Computed properties of CaFeSn2 (Cmcm)

CaFeSn2 was derived from CaFeGe2 (Cmcm; itself a constructed crystal) by replacing Ge by Sn.

The geometry is from r2SCAN (VASP, 500 eV cutoff) under symmetry constraints. Values from PBEsol (VASP) and the machine-learned potential PET-OMat-S follow a separate relaxation.

Computing times, on virtual CPUs of a shared Intel Xeon server
Method | k-points | One run
r2SCAN (VASP) | 9×9×9 | not given
PBEsol (VASP) | 9×9×9 | not given
mBEEF (VASP) | 9×9×9 | not given
PET-OMat-S | n/a | under 1 s on 1 CPU
PBEsol+DMFT (w2dynamics) | 8×8×8 | 15 min on 8 CPUs
One run is the wall time to compute the 8-atom cell from scratch, at fixed geometry with those k-points, plus any analysis of its bands, orbitals and charges, which differs between methods. DMFT's k-points and times are for primitive cells, which can have fewer atoms, and one run covers its bands and all the iterations of its loop.

A machine-learned potential finds that this structure, once disturbed, distorts and gains at least 23 meV per atom. r2SCAN tends to overstate a metal's moments. The density of states is a broadened average over interpolated bands, and can be 20% or more from the value at the Fermi level itself. Bulk CaFeSn2 was computed with one antiparallel order, which can lower its symmetry. At its relaxed geometry under PBEsol, the parallel order ends about 65 meV per magnetic atom higher, and no other order was tried. That test may not hold for r2SCAN, which finds much larger moments.

Formation energy (eV/atom): r2SCAN gives −0.159, PBEsol gives −0.218, PET-OMat-S gives −0.166
Volume per atom (Å³): r2SCAN gives 24.69, PBEsol gives 23.36, PET-OMat-S gives 24.88
Density of states at E_F (states/eV per atom): r2SCAN gives 0.58, PBEsol gives 0.71

It has no band gap in r2SCAN, and the states at the Fermi level are mainly Fe d. Dynamical mean-field theory (PBEsol+DMFT in w2dynamics; U = 6.6 eV and J = 0.82 eV on Fe d) describes the paramagnet at 600 K. Such results depend on U and J. The paramagnet is a metal whose quasiparticles are damped, so its mass enhancement is rough. It has a mass enhancement of 3.1 and unscreened d moments of up to 1.5 μB.

At 0 K, PET-OMat-S finds it unstable, with imaginary vibration at the zone centre (down to 58i cm⁻¹).

The crystal is orthorhombic (Cmcm). Its primitive cell in POSCAR format:
CaFeSn2
1.0
2.3768 -8.6457 0
2.3768 8.6457 0
0 0 4.8058
Ca Fe Sn
2 2 4
Direct
0.898 0.102 0.25
0.102 0.898 0.75
0.6941 0.3059 0.25
0.3059 0.6941 0.75
0.5486 0.4514 0.25
0.4514 0.5486 0.75
0.2559 0.7441 0.25
0.7441 0.2559 0.75